Relaxed crystal structures

Ba8Ni7SnF32 (P1), relaxed in r2SCAN+U:
{"group": "P1", "cell": {"a": 9.588, "b": 9.584, "c": 9.702, "alpha": 115.62, "beta": 63.94, "gamma": 103.74}, "sites": [["Ba", "1a", 0.6092, 0.3913, 0.0726], ["Ba", "1a", 0.3518, 0.6478, 0.5792], ["Ba", "1a", 0.8721, 0.6176, 0.4169], ["Ba", "1a", 0.6357, 0.8714, 0.9145], ["Ba", "1a", 0.1085, 0.8962, 0.0659], ["Ba", "1a", 0.8451, 0.1421, 0.5647], ["Ba", "1a", 0.3846, 0.0986, 0.4205], ["Ba", "1a", 0.1231, 0.3593, 0.9071], ["Sn", "1a", 0.3067, 0.6489, 0.1903], ["Ni", "1a", 0.0303, 0.9225, 0.6985], ["Ni", "1a", 0.6672, 0.8129, 0.3021], ["Ni", "1a", 0.4176, 0.0517, 0.7907], ["Ni", "1a", 0.7838, 0.1772, 0.1976], ["Ni", "1a", 0.5291, 0.422, 0.6844], ["Ni", "1a", 0.1496, 0.2907, 0.2875], ["Ni", "1a", 0.8992, 0.5445, 0.7887], ["F", "1a", 0.7555, 0.668, 0.0407], ["F", "1a", 0.5794, 0.9526, 0.5551], ["F", "1a", 0.1373, 0.7775, 0.4538], ["F", "1a", 0.9103, 0.05, 0.948], ["F", "1a", 0.1107, 0.6608, 0.1458], ["F", "1a", 0.849, 0.9124, 0.6459], ["F", "1a", 0.6329, 0.6208, 0.3443], ["F", "1a", 0.3999, 0.8687, 0.8436], ["F", "1a", 0.8426, 0.3713, 0.1557], ["F", "1a", 0.6038, 0.6203, 0.6499], ["F", "1a", 0.8713, 0.857, 0.3172], ["F", "1a", 0.606, 0.1265, 0.8428], ["F", "1a", 0.1102, 0.4368, 0.2204], ["F", "1a", 0.9107, 0.7263, 0.7374], ["F", "1a", 0.4422, 0.8082, 0.3594], ["F", "1a", 0.2176, 0.9317, 0.7456], ["F", "1a", 0.2725, 0.1661, 0.0315], ["F", "1a", 0.0102, 0.4183, 0.5359], ["F", "1a", 0.6641, 0.2871, 0.45], ["F", "1a", 0.3854, 0.551, 0.904], ["F", "1a", 0.5925, 0.159, 0.1548], ["F", "1a", 0.352, 0.3929, 0.6152], ["F", "1a", 0.1553, 0.1168, 0.3424], ["F", "1a", 0.892, 0.3601, 0.8346], ["F", "1a", 0.3538, 0.8628, 0.1535], ["F", "1a", 0.1072, 0.1127, 0.6536], ["F", "1a", 0.3408, 0.3996, 0.32], ["F", "1a", 0.0939, 0.6191, 0.8304], ["F", "1a", 0.6883, 0.9768, 0.2225], ["F", "1a", 0.4162, 0.2254, 0.7316], ["F", "1a", 0.9548, 0.1648, 0.2542], ["F", "1a", 0.6936, 0.438, 0.766]]}

Ba8HgNi7F32 (P1), relaxed in r2SCAN+U:
{"group": "P1", "cell": {"a": 9.594, "b": 9.589, "c": 9.644, "alpha": 115.57, "beta": 64.4, "gamma": 104.6}, "sites": [["Ba", "1a", 0.6092, 0.3913, 0.0726], ["Ba", "1a", 0.3537, 0.639, 0.5729], ["Ba", "1a", 0.8746, 0.5932, 0.4336], ["Ba", "1a", 0.6333, 0.8694, 0.9218], ["Ba", "1a", 0.0959, 0.8876, 0.0686], ["Ba", "1a", 0.8518, 0.1366, 0.5746], ["Ba", "1a", 0.3825, 0.1194, 0.4246], ["Ba", "1a", 0.1286, 0.3405, 0.9238], ["Hg", "1a", 0.2787, 0.6742, 0.2021], ["Ni", "1a", 0.0272, 0.9149, 0.7113], ["Ni", "1a", 0.6706, 0.7895, 0.2958], ["Ni", "1a", 0.4124, 0.0355, 0.792], ["Ni", "1a", 0.7794, 0.167, 0.2063], ["Ni", "1a", 0.5335, 0.4107, 0.7022], ["Ni", "1a", 0.1562, 0.2823, 0.2921], ["Ni", "1a", 0.9125, 0.5365, 0.7935], ["F", "1a", 0.7845, 0.6618, 0.0431], ["F", "1a", 0.5344, 0.9112, 0.5419], ["F", "1a", 0.1461, 0.7678, 0.4873], ["F", "1a", 0.9079, 0.0408, 0.9601], ["F", "1a", 0.0716, 0.6403, 0.1415], ["F", "1a", 0.8508, 0.8986, 0.6473], ["F", "1a", 0.6526, 0.6076, 0.3532], ["F", "1a", 0.3958, 0.8533, 0.8451], ["F", "1a", 0.8534, 0.3595, 0.1642], ["F", "1a", 0.6037, 0.612, 0.6762], ["F", "1a", 0.8625, 0.8716, 0.334], ["F", "1a", 0.6058, 0.1134, 0.8361], ["F", "1a", 0.1399, 0.4442, 0.2309], ["F", "1a", 0.905, 0.7186, 0.7519], ["F", "1a", 0.474, 0.6771, 0.2657], ["F", "1a", 0.2069, 0.9281, 0.7684], ["F", "1a", 0.2732, 0.1609, 0.0366], ["F", "1a", 0.0231, 0.4141, 0.5382], ["F", "1a", 0.6602, 0.2905, 0.4554], ["F", "1a", 0.4167, 0.4982, 0.9465], ["F", "1a", 0.5999, 0.1573, 0.152], ["F", "1a", 0.3491, 0.403, 0.6527], ["F", "1a", 0.1434, 0.1075, 0.3527], ["F", "1a", 0.9027, 0.3541, 0.8448], ["F", "1a", 0.3565, 0.894, 0.1565], ["F", "1a", 0.1094, 0.104, 0.6596], ["F", "1a", 0.3529, 0.3679, 0.3278], ["F", "1a", 0.1088, 0.618, 0.825], ["F", "1a", 0.6666, 0.9639, 0.2356], ["F", "1a", 0.423, 0.2033, 0.7205], ["F", "1a", 0.9534, 0.1677, 0.2642], ["F", "1a", 0.7133, 0.4183, 0.7583]]}

Ba8PbNi7F32 (P1), relaxed in r2SCAN+U:
{"group": "P1", "cell": {"a": 9.669, "b": 9.677, "c": 9.711, "alpha": 116.09, "beta": 63.99, "gamma": 104.81}, "sites": [["Ba", "1a", 0.6092, 0.3913, 0.0726], ["Ba", "1a", 0.3507, 0.6363, 0.57], ["Ba", "1a", 0.8618, 0.5799, 0.4359], ["Ba", "1a", 0.6233, 0.8773, 0.9135], ["Ba", "1a", 0.0856, 0.8854, 0.0621], ["Ba", "1a", 0.8397, 0.1349, 0.572], ["Ba", "1a", 0.3703, 0.1293, 0.4188], ["Ba", "1a", 0.1155, 0.3283, 0.9203], ["Pb", "1a", 0.2723, 0.6817, 0.1994], ["Ni", "1a", 0.0157, 0.9089, 0.7077], ["Ni", "1a", 0.6634, 0.7872, 0.2932], ["Ni", "1a", 0.4012, 0.0343, 0.7867], ["Ni", "1a", 0.7685, 0.1616, 0.2039], ["Ni", "1a", 0.5214, 0.4061, 0.702], ["Ni", "1a", 0.1446, 0.281, 0.2877], ["Ni", "1a", 0.9006, 0.536, 0.7902], ["F", "1a", 0.7776, 0.6575, 0.041], ["F", "1a", 0.5284, 0.9082, 0.5399], ["F", "1a", 0.1275, 0.7525, 0.4897], ["F", "1a", 0.8974, 0.0405, 0.9553], ["F", "1a", 0.0555, 0.6314, 0.1334], ["F", "1a", 0.8437, 0.8945, 0.639], ["F", "1a", 0.6536, 0.61, 0.3542], ["F", "1a", 0.3866, 0.8528, 0.837], ["F", "1a", 0.8432, 0.353, 0.1616], ["F", "1a", 0.59, 0.6084, 0.6807], ["F", "1a", 0.854, 0.8792, 0.3264], ["F", "1a", 0.5928, 0.1143, 0.8348], ["F", "1a", 0.132, 0.4422, 0.2261], ["F", "1a", 0.8855, 0.7184, 0.7556], ["F", "1a", 0.4721, 0.6635, 0.2666], ["F", "1a", 0.1964, 0.9259, 0.7635], ["F", "1a", 0.258, 0.1579, 0.0312], ["F", "1a", 0.0052, 0.4124, 0.5332], ["F", "1a", 0.6499, 0.2908, 0.4531], ["F", "1a", 0.399, 0.4871, 0.9436], ["F", "1a", 0.5935, 0.1583, 0.1494], ["F", "1a", 0.3375, 0.4034, 0.6551], ["F", "1a", 0.1279, 0.1116, 0.3541], ["F", "1a", 0.8983, 0.3538, 0.8373], ["F", "1a", 0.3458, 0.9123, 0.1462], ["F", "1a", 0.1021, 0.0941, 0.6512], ["F", "1a", 0.3417, 0.3633, 0.3243], ["F", "1a", 0.0978, 0.6221, 0.8139], ["F", "1a", 0.6517, 0.9593, 0.2315], ["F", "1a", 0.413, 0.1975, 0.7111], ["F", "1a", 0.9426, 0.1662, 0.2596], ["F", "1a", 0.7001, 0.4153, 0.7594]]}

Ba8CaNi7F32 (P1), relaxed in r2SCAN+U:
{"group": "P1", "cell": {"a": 9.631, "b": 9.579, "c": 9.642, "alpha": 115.71, "beta": 64.08, "gamma": 104.73}, "sites": [["Ba", "1a", 0.6092, 0.3913, 0.0726], ["Ba", "1a", 0.3562, 0.6397, 0.5728], ["Ba", "1a", 0.8725, 0.5973, 0.4298], ["Ba", "1a", 0.6296, 0.8694, 0.9204], ["Ba", "1a", 0.0918, 0.8853, 0.0666], ["Ba", "1a", 0.8449, 0.1373, 0.5714], ["Ba", "1a", 0.3779, 0.1165, 0.4226], ["Ba", "1a", 0.1236, 0.3463, 0.9207], ["Ca", "1a", 0.2771, 0.6686, 0.2023], ["Ni", "1a", 0.0252, 0.9163, 0.7065], ["Ni", "1a", 0.6666, 0.7891, 0.2935], ["Ni", "1a", 0.4073, 0.0372, 0.7917], ["Ni", "1a", 0.7767, 0.1666, 0.2047], ["Ni", "1a", 0.5286, 0.4137, 0.7019], ["Ni", "1a", 0.1525, 0.2824, 0.2893], ["Ni", "1a", 0.9085, 0.5369, 0.7897], ["F", "1a", 0.7836, 0.663, 0.0399], ["F", "1a", 0.5323, 0.9135, 0.5413], ["F", "1a", 0.1434, 0.7787, 0.4732], ["F", "1a", 0.9047, 0.0392, 0.9575], ["F", "1a", 0.0759, 0.6445, 0.1411], ["F", "1a", 0.847, 0.9025, 0.647], ["F", "1a", 0.6507, 0.607, 0.3504], ["F", "1a", 0.3913, 0.8558, 0.8467], ["F", "1a", 0.8505, 0.36, 0.1625], ["F", "1a", 0.6003, 0.6137, 0.6706], ["F", "1a", 0.8576, 0.8702, 0.3326], ["F", "1a", 0.6002, 0.1153, 0.836], ["F", "1a", 0.1421, 0.4479, 0.2289], ["F", "1a", 0.9049, 0.7178, 0.7438], ["F", "1a", 0.4711, 0.6775, 0.264], ["F", "1a", 0.2053, 0.9243, 0.7604], ["F", "1a", 0.2677, 0.1603, 0.0346], ["F", "1a", 0.0158, 0.4133, 0.5351], ["F", "1a", 0.6571, 0.2887, 0.4557], ["F", "1a", 0.4065, 0.5158, 0.9448], ["F", "1a", 0.5971, 0.1576, 0.1516], ["F", "1a", 0.3473, 0.4023, 0.6473], ["F", "1a", 0.1404, 0.1068, 0.3492], ["F", "1a", 0.8975, 0.3539, 0.8413], ["F", "1a", 0.3562, 0.8833, 0.1585], ["F", "1a", 0.1059, 0.1079, 0.6597], ["F", "1a", 0.3485, 0.3699, 0.3254], ["F", "1a", 0.1054, 0.6145, 0.8202], ["F", "1a", 0.664, 0.964, 0.2339], ["F", "1a", 0.4168, 0.2079, 0.7243], ["F", "1a", 0.9504, 0.1672, 0.2613], ["F", "1a", 0.7051, 0.4231, 0.7625]]}

Ba8CdNi7F32 (P1), relaxed in r2SCAN+U:
{"group": "P1", "cell": {"a": 9.597, "b": 9.567, "c": 9.634, "alpha": 115.63, "beta": 64.24, "gamma": 104.74}, "sites": [["Ba", "1a", 0.6092, 0.3913, 0.0726], ["Ba", "1a", 0.3557, 0.6402, 0.5723], ["Ba", "1a", 0.8767, 0.5989, 0.4301], ["Ba", "1a", 0.6324, 0.8674, 0.9216], ["Ba", "1a", 0.0964, 0.8876, 0.0682], ["Ba", "1a", 0.8493, 0.1385, 0.5725], ["Ba", "1a", 0.3815, 0.1151, 0.4243], ["Ba", "1a", 0.1281, 0.3486, 0.9222], ["Cd", "1a", 0.2793, 0.6713, 0.2027], ["Ni", "1a", 0.028, 0.9182, 0.7085], ["Ni", "1a", 0.6691, 0.7898, 0.2939], ["Ni", "1a", 0.4114, 0.0378, 0.7922], ["Ni", "1a", 0.7797, 0.1679, 0.2051], ["Ni", "1a", 0.5324, 0.4147, 0.7015], ["Ni", "1a", 0.1571, 0.2837, 0.2908], ["Ni", "1a", 0.9121, 0.5379, 0.7914], ["F", "1a", 0.7851, 0.664, 0.0407], ["F", "1a", 0.5334, 0.9147, 0.5406], ["F", "1a", 0.1492, 0.7795, 0.476], ["F", "1a", 0.9074, 0.04, 0.9587], ["F", "1a", 0.0773, 0.6453, 0.143], ["F", "1a", 0.8498, 0.9024, 0.6477], ["F", "1a", 0.6522, 0.6079, 0.3509], ["F", "1a", 0.3953, 0.8554, 0.8457], ["F", "1a", 0.8538, 0.3615, 0.1634], ["F", "1a", 0.6045, 0.6142, 0.67], ["F", "1a", 0.8608, 0.871, 0.3334], ["F", "1a", 0.6051, 0.115, 0.8353], ["F", "1a", 0.147, 0.4498, 0.23], ["F", "1a", 0.9094, 0.7188, 0.7447], ["F", "1a", 0.472, 0.6773, 0.2638], ["F", "1a", 0.2076, 0.9272, 0.764], ["F", "1a", 0.2738, 0.1622, 0.0365], ["F", "1a", 0.022, 0.4152, 0.5366], ["F", "1a", 0.6602, 0.2886, 0.456], ["F", "1a", 0.4122, 0.5168, 0.9459], ["F", "1a", 0.5991, 0.1572, 0.1518], ["F", "1a", 0.3502, 0.4027, 0.6477], ["F", "1a", 0.1438, 0.1076, 0.3507], ["F", "1a", 0.9, 0.3549, 0.8436], ["F", "1a", 0.3567, 0.8851, 0.1582], ["F", "1a", 0.1083, 0.1097, 0.6614], ["F", "1a", 0.3531, 0.3695, 0.3273], ["F", "1a", 0.1089, 0.6156, 0.8239], ["F", "1a", 0.667, 0.9645, 0.2341], ["F", "1a", 0.4204, 0.2096, 0.7263], ["F", "1a", 0.9546, 0.1694, 0.2619], ["F", "1a", 0.7097, 0.4234, 0.7612]]}

Ba7SrNi8F32 (P1), relaxed in r2SCAN+U:
{"group": "P1", "cell": {"a": 9.512, "b": 9.469, "c": 9.548, "alpha": 115.77, "beta": 64.07, "gamma": 105.07}, "sites": [["Sr", "1a", 0.6319, 0.3903, 0.0802], ["Ba", "1a", 0.3575, 0.6392, 0.5682], ["Ba", "1a", 0.892, 0.6116, 0.4276], ["Ba", "1a", 0.6393, 0.8574, 0.9286], ["Ba", "1a", 0.1087, 0.8911, 0.0724], ["Ba", "1a", 0.855, 0.1428, 0.5755], ["Ba", "1a", 0.3918, 0.1084, 0.4268], ["Ba", "1a", 0.1425, 0.3603, 0.926], ["Ni", "1a", 0.2914, 0.6711, 0.204], ["Ni", "1a", 0.0405, 0.9227, 0.707], ["Ni", "1a", 0.6724, 0.7869, 0.2936], ["Ni", "1a", 0.4219, 0.0441, 0.7968], ["Ni", "1a", 0.7918, 0.1723, 0.2069], ["Ni", "1a", 0.5402, 0.4232, 0.7067], ["Ni", "1a", 0.1756, 0.2907, 0.2904], ["Ni", "1a", 0.9212, 0.5382, 0.796], ["F", "1a", 0.79, 0.659, 0.0438], ["F", "1a", 0.543, 0.9192, 0.5407], ["F", "1a", 0.171, 0.7887, 0.46], ["F", "1a", 0.9208, 0.0394, 0.9613], ["F", "1a", 0.1072, 0.6578, 0.1522], ["F", "1a", 0.8558, 0.9085, 0.6553], ["F", "1a", 0.655, 0.6008, 0.3454], ["F", "1a", 0.4077, 0.8599, 0.8489], ["F", "1a", 0.8638, 0.3691, 0.1654], ["F", "1a", 0.6183, 0.6185, 0.6646], ["F", "1a", 0.8668, 0.8646, 0.3364], ["F", "1a", 0.6115, 0.1361, 0.8487], ["F", "1a", 0.1748, 0.469, 0.2368], ["F", "1a", 0.9282, 0.7186, 0.7397], ["F", "1a", 0.4732, 0.672, 0.2539], ["F", "1a", 0.2208, 0.9262, 0.7592], ["F", "1a", 0.2771, 0.1663, 0.0367], ["F", "1a", 0.0434, 0.4194, 0.5418], ["F", "1a", 0.6718, 0.2886, 0.4616], ["F", "1a", 0.4134, 0.5456, 0.9551], ["F", "1a", 0.6116, 0.1595, 0.1504], ["F", "1a", 0.3611, 0.4048, 0.6433], ["F", "1a", 0.1579, 0.11, 0.3493], ["F", "1a", 0.9005, 0.3552, 0.8545], ["F", "1a", 0.3657, 0.8692, 0.167], ["F", "1a", 0.116, 0.1183, 0.6656], ["F", "1a", 0.3798, 0.3684, 0.3124], ["F", "1a", 0.1181, 0.613, 0.8337], ["F", "1a", 0.6803, 0.9661, 0.2349], ["F", "1a", 0.4263, 0.2184, 0.7343], ["F", "1a", 0.9673, 0.1803, 0.2678], ["F", "1a", 0.7132, 0.4316, 0.774]]}

Ba8ZnNi7F32 (P1), relaxed in r2SCAN+U:
{"group": "P1", "cell": {"a": 9.506, "b": 9.506, "c": 9.572, "alpha": 115.56, "beta": 64.44, "gamma": 104.78}, "sites": [["Ba", "1a", 0.6092, 0.3913, 0.0726], ["Ba", "1a", 0.3586, 0.6413, 0.5736], ["Ba", "1a", 0.8902, 0.6084, 0.4284], ["Ba", "1a", 0.6412, 0.8603, 0.9272], ["Ba", "1a", 0.1082, 0.8914, 0.073], ["Ba", "1a", 0.8594, 0.1411, 0.5733], ["Ba", "1a", 0.3909, 0.1109, 0.4277], ["Ba", "1a", 0.141, 0.3578, 0.9277], ["Zn", "1a", 0.2907, 0.6746, 0.2061], ["Ni", "1a", 0.0397, 0.9224, 0.7067], ["Ni", "1a", 0.6725, 0.7902, 0.2948], ["Ni", "1a", 0.4222, 0.04, 0.7944], ["Ni", "1a", 0.7896, 0.1727, 0.2063], ["Ni", "1a", 0.5402, 0.4221, 0.7061], ["Ni", "1a", 0.1718, 0.2903, 0.2944], ["Ni", "1a", 0.9223, 0.5401, 0.7947], ["F", "1a", 0.7889, 0.6685, 0.041], ["F", "1a", 0.5391, 0.9181, 0.5407], ["F", "1a", 0.167, 0.7895, 0.4644], ["F", "1a", 0.9184, 0.0401, 0.9607], ["F", "1a", 0.1062, 0.6545, 0.1509], ["F", "1a", 0.857, 0.9051, 0.651], ["F", "1a", 0.6548, 0.6073, 0.3498], ["F", "1a", 0.4048, 0.8574, 0.8498], ["F", "1a", 0.8657, 0.3681, 0.1663], ["F", "1a", 0.6154, 0.6182, 0.6669], ["F", "1a", 0.868, 0.8662, 0.3346], ["F", "1a", 0.6178, 0.1157, 0.8345], ["F", "1a", 0.1786, 0.4687, 0.2373], ["F", "1a", 0.928, 0.7192, 0.739], ["F", "1a", 0.4688, 0.6807, 0.2634], ["F", "1a", 0.2181, 0.9301, 0.7649], ["F", "1a", 0.2887, 0.1693, 0.0403], ["F", "1a", 0.0393, 0.4193, 0.5406], ["F", "1a", 0.6686, 0.2901, 0.4595], ["F", "1a", 0.421, 0.5359, 0.9575], ["F", "1a", 0.6072, 0.1558, 0.151], ["F", "1a", 0.3569, 0.4055, 0.6514], ["F", "1a", 0.1549, 0.1078, 0.3497], ["F", "1a", 0.9055, 0.3574, 0.8497], ["F", "1a", 0.3644, 0.8702, 0.1654], ["F", "1a", 0.1156, 0.1178, 0.666], ["F", "1a", 0.3677, 0.3664, 0.3341], ["F", "1a", 0.1178, 0.6163, 0.8346], ["F", "1a", 0.6788, 0.9688, 0.2374], ["F", "1a", 0.4298, 0.2176, 0.7355], ["F", "1a", 0.9681, 0.1796, 0.2638], ["F", "1a", 0.7196, 0.4285, 0.7621]]}

Ba8MgNi7F32 (P1), relaxed in r2SCAN+U:
{"group": "P1", "cell": {"a": 9.512, "b": 9.497, "c": 9.559, "alpha": 115.62, "beta": 64.33, "gamma": 104.75}, "sites": [["Ba", "1a", 0.6092, 0.3913, 0.0726], ["Ba", "1a", 0.3593, 0.6412, 0.5735], ["Ba", "1a", 0.8906, 0.6085, 0.4278], ["Ba", "1a", 0.6421, 0.8612, 0.9274], ["Ba", "1a", 0.1095, 0.8901, 0.0735], ["Ba", "1a", 0.8588, 0.141, 0.5722], ["Ba", "1a", 0.392, 0.1115, 0.4267], ["Ba", "1a", 0.1407, 0.3577, 0.9277], ["Mg", "1a", 0.2922, 0.6736, 0.2065], ["Ni", "1a", 0.0417, 0.9213, 0.704], ["Ni", "1a", 0.6718, 0.7895, 0.2944], ["Ni", "1a", 0.4225, 0.0399, 0.7944], ["Ni", "1a", 0.7908, 0.1729, 0.206], ["Ni", "1a", 0.5394, 0.4236, 0.7085], ["Ni", "1a", 0.173, 0.2911, 0.2941], ["Ni", "1a", 0.9226, 0.5399, 0.7944], ["F", "1a", 0.789, 0.6682, 0.0405], ["F", "1a", 0.5396, 0.9183, 0.5407], ["F", "1a", 0.1698, 0.7876, 0.4586], ["F", "1a", 0.9196, 0.0403, 0.9593], ["F", "1a", 0.111, 0.6551, 0.152], ["F", "1a", 0.8589, 0.9053, 0.6495], ["F", "1a", 0.6547, 0.6066, 0.3497], ["F", "1a", 0.4052, 0.8574, 0.8502], ["F", "1a", 0.8663, 0.3686, 0.1662], ["F", "1a", 0.6156, 0.6188, 0.6676], ["F", "1a", 0.8675, 0.8649, 0.334], ["F", "1a", 0.6181, 0.1152, 0.8343], ["F", "1a", 0.1852, 0.4722, 0.2378], ["F", "1a", 0.9296, 0.7188, 0.7373], ["F", "1a", 0.4682, 0.681, 0.263], ["F", "1a", 0.2191, 0.929, 0.7634], ["F", "1a", 0.2895, 0.1692, 0.0402], ["F", "1a", 0.0392, 0.4191, 0.5401], ["F", "1a", 0.6694, 0.2906, 0.4604], ["F", "1a", 0.4183, 0.5393, 0.9623], ["F", "1a", 0.6086, 0.1564, 0.1506], ["F", "1a", 0.3573, 0.4065, 0.6528], ["F", "1a", 0.1551, 0.1077, 0.3493], ["F", "1a", 0.9055, 0.3566, 0.849], ["F", "1a", 0.3666, 0.8666, 0.167], ["F", "1a", 0.1174, 0.1174, 0.6648], ["F", "1a", 0.3684, 0.3649, 0.3349], ["F", "1a", 0.1177, 0.6153, 0.8347], ["F", "1a", 0.6801, 0.9693, 0.2374], ["F", "1a", 0.43, 0.2186, 0.7369], ["F", "1a", 0.9697, 0.1806, 0.2627], ["F", "1a", 0.7189, 0.4295, 0.7637]]}
